Relaxed surfaces of KBa3Mn6Ga2As8 (P-3m1)

Miller indices refer to the conventional cell with roughly a = 8.6 Å, c = 7.7 Å. A slab's termination, or an adsorbate's site, needn't be the most stable one. Unless it was free, the lattice is the bulk crystal's, which may come from another functional.

A (01-11) slab (32 As, 12 Ba, 8 Ga, 4 K and 24 Mn atoms), relaxed in r2SCAN with the first 24 atoms held:
80
Lattice="8.5963 0 0 0 21.3939 0 0 0 26.5126" pbc="T T F"
As 0 5.269 11.231
As 4.298 15.966 11.231
As 2.144 2.053 12.624
As 6.452 2.053 12.624
As 2.154 12.75 12.624
As 6.442 12.75 12.624
Ga 0 3.414 13.028
Mn 4.298 3.469 12.972
Ga 4.298 14.111 13.028
Mn 0 14.166 12.972
K 0 10.3 13.256
Ba 4.298 10.3 13.256
Ba 0 20.997 13.256
K 4.298 20.997 13.256
Mn 0 6.435 13.541
Ga 4.298 6.489 13.485
Mn 4.298 17.132 13.541
Ga 0 17.186 13.485
As 2.154 7.85 13.889
As 6.442 7.85 13.889
As 2.144 18.547 13.889
As 6.452 18.547 13.889
As 4.298 4.635 15.281
As 0 15.332 15.281
Ga 0 0.863 7.79
K 4.298 4.815 7.781
Ba 0 4.62 8.033
As 2.178 13.475 8.532
As 6.419 13.475 8.532
As 2.147 2.626 8.563
As 6.449 2.626 8.563
Mn 0 12.221 8.618
Mn 4.298 1.445 8.753
Ga 4.298 12.379 8.782
As 0 10.118 9.942
As 4.298 10.149 9.92
As 0 20.717 9.982
As 4.298 20.795 10.054
Mn 2.086 0.768 10.332
Mn 6.511 0.768 10.332
Mn 2.108 11.537 10.313
Mn 6.488 11.537 10.313
Ba 2.173 18.354 10.428
Ba 6.423 18.354 10.428
Ba 2.124 7.77 10.66
Ba 6.473 7.77 10.66
Mn 2.203 3.829 10.838
Mn 6.393 3.829 10.838
Mn 2.152 14.573 10.829
Mn 6.444 14.573 10.829
As 4.298 5.341 11.157
As 0 15.985 11.224
As 0 4.615 15.288
As 4.298 15.26 15.356
Mn 2.152 6.028 15.684
Mn 6.444 6.028 15.684
Mn 2.203 16.772 15.675
Mn 6.393 16.772 15.675
Ba 2.124 12.831 15.852
Ba 6.473 12.831 15.852
Ba 2.173 2.246 16.085
Ba 6.423 2.246 16.085
Mn 2.108 9.064 16.2
Mn 6.488 9.064 16.2
Mn 2.086 19.832 16.181
Mn 6.511 19.832 16.181
As 4.298 21.199 16.459
As 0 21.278 16.531
As 0 10.482 16.571
As 4.298 10.451 16.593
Ga 4.298 8.221 17.731
Mn 4.298 19.156 17.76
Mn 0 8.379 17.895
As 2.147 17.975 17.95
As 6.449 17.975 17.95
As 2.178 7.126 17.98
As 6.419 7.126 17.98
Ba 0 15.98 18.48
K 4.298 15.785 18.732
Ga 0 19.738 18.723

A (01-11) slab (16 As, 6 Ba, 4 Ga, 2 K and 12 Mn atoms), relaxed in r2SCAN with the first 12 atoms held:
40
Lattice="8.5963 0 0 -4.2982 10.697 0 0 0 26.2844" pbc="T T F"
As 0 5.269 11.231
As 4.298 5.284 11.208
As 2.144 2.053 12.624
As 6.452 2.053 12.624
Ga 0 3.414 13.028
Mn 4.298 3.469 12.972
K 0 10.3 13.256
Ba 4.298 10.3 13.256
Mn 0 6.435 13.541
Ga 4.298 6.489 13.485
As -2.154 7.85 13.889
As 2.154 7.85 13.889
Ga 0 0.885 7.768
K 4.298 4.879 7.859
Ba 0 4.673 8.062
As 2.136 2.642 8.537
As 6.46 2.642 8.537
Mn 4.298 1.484 8.739
As 4.298 10.021 9.95
As 0 10.101 9.995
Mn 2.082 0.787 10.311
Mn 6.514 0.787 10.311
Ba -2.136 7.744 10.677
Ba 2.136 7.744 10.677
Mn 2.19 3.821 10.838
Mn 6.406 3.821 10.838
As 4.298 4.657 15.239
As 0 4.598 15.29
Mn -2.147 6.039 15.691
Mn 2.147 6.039 15.691
Ba 2.18 2.24 16.09
Ba 6.416 2.24 16.09
Mn -2.107 9.091 16.182
Mn 2.107 9.091 16.182
As 0 10.502 16.513
As 4.298 10.468 16.562
Ga 4.298 8.255 17.724
Mn 0 8.438 17.9
As -2.172 7.161 17.967
As 2.172 7.161 17.967

A (10-10) slab (32 As, 12 Ba, 8 Ga, 4 K and 24 Mn atoms), relaxed in r2SCAN:
80
Lattice="11.5282 0 0 1.2344 11.4834 0 0 0 30.6822" pbc="T T F"
Ba 4.626 4.419 7.993
Ba 11.007 10.161 7.993
As 10.047 1.673 9.051
As 4.9 7.414 9.051
Ga 8.358 3.478 9.17
As 1.783 4.53 9.23
Ga 3.211 9.22 9.17
As 8.164 10.271 9.23
Mn 5.296 0.507 9.684
Mn 11.677 6.249 9.684
Mn 11.184 3.578 10.346
As 9.418 5.459 10.33
Mn 6.037 9.32 10.346
As 4.271 11.201 10.33
Mn 7.988 0.826 10.366
As 6.158 2.722 10.408
Mn 2.841 6.567 10.366
As 1.012 8.463 10.408
Ba 0.048 0.076 11.486
Ba 6.429 5.817 11.486
K 3.117 2.833 11.599
K 9.498 8.575 11.599
Mn 6.738 2.097 12.844
Mn 9.967 4.952 12.815
Mn 1.591 7.839 12.844
Mn 4.82 10.694 12.815
As 8.486 0.258 12.883
As 11.627 3.044 12.916
As 3.339 6 12.883
As 6.48 8.786 12.916
As 4.648 1.225 14.108
Ga 9.563 2.182 14.131
As 7.84 4.099 14.084
Mn 1.209 5.085 14.1
As 11.03 6.967 14.108
Ga 4.416 7.923 14.131
As 2.693 9.84 14.084
Mn 7.59 10.826 14.1
Ba 4.767 4.314 15.315
Ba 11.148 10.056 15.315
Ba 1.588 1.429 15.382
Ba 7.969 7.171 15.382
Ga 5.128 0.69 16.564
As 10.027 1.632 16.588
Mn 8.345 3.536 16.597
As 1.702 4.511 16.612
Ga 11.509 6.432 16.564
As 4.88 7.374 16.588
Mn 3.198 9.278 16.597
As 8.083 10.253 16.612
As 6.195 2.65 17.785
As 9.48 5.557 17.808
As 1.048 8.391 17.785
As 4.333 11.298 17.808
Mn 7.903 0.782 17.873
Mn 11.108 3.612 17.857
Mn 2.756 6.524 17.873
Mn 5.961 9.353 17.857
K 6.308 5.673 19.095
K 12.689 11.415 19.095
Ba 3.241 2.911 19.213
Ba 9.622 8.653 19.213
Mn 6.669 2.14 20.346
As 11.667 2.968 20.297
Mn 9.978 4.991 20.331
Mn 1.522 7.882 20.346
As 6.52 8.71 20.297
Mn 4.831 10.733 20.331
As 8.35 0.182 20.356
As 3.203 5.924 20.356
Mn 9.373 2.344 21.011
Mn 4.226 8.086 21.011
As 7.838 4.153 21.465
Ga 1.127 5.079 21.527
As 2.691 9.895 21.465
Ga 7.508 10.82 21.527
As 4.657 1.206 21.645
As 11.038 6.948 21.645
Ba 1.652 1.249 22.705
Ba 8.033 6.99 22.705

A (11-21) slab (32 As, 12 Ba, 8 Ga, 4 K and 24 Mn atoms, net moment 0.2 μB), relaxed in r2SCAN with the first 32 atoms held:
80
Lattice="11.5282 0 0 -1.9707 11.3802 0 0 0 30.556" pbc="T T F"
Ba 9.926 1.346 12.462
K 3.176 7.036 12.462
Mn 7.923 4.637 12.899
Mn 1.181 10.321 12.882
As 6.853 2.305 13.262
As 0.1 7.998 13.27
As 3.052 3.905 13.532
As 7.845 9.575 13.545
Ga 1.934 1.611 13.877
Mn 6.763 7.254 13.915
Ba -0.014 4.864 14.34
Ba 4.764 10.554 14.34
Mn 4.736 2.473 14.764
Ga 9.565 8.117 14.802
As 3.654 0.152 15.134
As 8.448 5.823 15.147
As -0.129 1.73 15.409
As 4.646 7.423 15.417
Mn 3.576 5.091 15.78
Mn 8.348 10.787 15.797
K 8.323 2.692 16.217
Ba 1.574 8.382 16.217
Mn 6.328 5.977 16.637
Mn 1.542 0.293 16.653
As 5.247 3.653 17.025
As -1.499 9.341 17.016
As 1.464 5.231 17.299
As 6.228 10.941 17.286
Ga 5.11 8.647 17.631
Mn 0.382 2.91 17.669
Ba 5.133 0.52 18.094
Ba 9.911 6.21 18.094
As 7.869 4.739 7.958
As 1.089 10.336 7.995
K 9.535 11.192 8.322
Mn 6.792 2.545 8.569
Mn 0.07 8.164 8.556
Ba 4.832 5.543 8.686
Mn 9.223 3.315 9.433
Mn 2.491 8.969 9.42
As 8.428 0.928 9.533
As 1.773 6.562 9.503
As 4.611 2.513 9.777
As 9.383 8.174 9.764
Mn 3.551 0.186 10.109
Ga 8.279 5.95 10.094
Ba 1.628 3.489 10.57
Ba 6.431 9.187 10.59
Mn -0.347 6.809 10.994
Ga 6.386 1.095 11.067
As 10.099 4.506 11.434
As 3.365 10.198 11.431
As 6.229 6.071 11.641
As 1.455 0.387 11.656
Mn 5.165 3.737 12.032
Mn -1.57 9.413 11.986
Ga 3.189 3.793 18.547
Mn 7.925 9.526 18.534
As 2.077 1.513 18.948
As 6.841 7.195 18.898
As 9.742 3.098 19.06
As 3.04 8.767 19.093
Mn 8.732 0.812 19.476
Mn 1.933 6.513 19.535
K -0.025 9.8 20.03
Ba 6.782 4.038 20.103
Mn -0.118 1.821 20.442
Mn 4.727 7.33 20.42
As 3.652 4.982 20.74
As 8.489 10.768 20.76
As -0.165 6.776 20.948
As 6.538 0.905 21.096
Mn 3.694 9.918 21.232
Ga 9.928 4.482 21.509
Mn 1.265 4.941 21.68
Ga 6.266 10.57 21.688
Ba 3.184 2.051 22.009
Ba 8.36 7.674 21.957
As 0.172 2.99 22.641
As 5.264 8.577 22.604

A (10-11) slab (16 As, 6 Ba, 4 Ga, 2 K and 12 Mn atoms, net moment 1.1 μB), relaxed in r2SCAN with the first 16 atoms held:
40
Lattice="8.5963 0 0 -4.2982 10.72 0 0 0 26.4896" pbc="T T F"
As 0 3.721 11.822
As 4.298 3.697 11.807
Ba 0 0.396 12.064
K 4.298 0.396 12.064
As 0 7.815 12.321
As 4.298 7.791 12.306
Mn 2.159 3.392 13.245
Mn 6.438 3.392 13.245
Mn 4.298 5.526 13.557
Ga 0 5.585 13.609
As 2.144 1.119 14.489
As 6.452 1.119 14.489
Ba -2.149 8.535 14.736
Ba 2.149 8.535 14.736
As 2.144 5.231 14.984
As 6.452 5.231 14.984
Mn -2.625 8.507 8.233
Ga 3.437 8.693 8.437
As -2.156 6.245 9.104
As 2.181 6.397 9.08
Mn -0.025 9.075 9.115
Ba 6.428 3.079 9.521
Ba 2.18 3.172 9.494
As -2.103 10.449 9.586
As 2.086 10.378 9.594
Ga 4.285 5.969 10.475
Mn 0.027 6.077 10.489
Mn -2.15 8.109 10.939
Mn 2.134 8.128 10.969
Mn 4.365 0.73 15.94
Ga -0.065 0.786 15.951
Mn 2.117 2.947 16.23
Mn 6.303 2.924 16.311
As -0.009 9.127 17.046
As 4.479 9.391 17.157
Ba -0.014 5.827 17.405
As -0.038 2.679 17.518
As 4.132 2.579 17.609
K 4.281 5.922 17.59
Mn -1.942 10.618 17.561
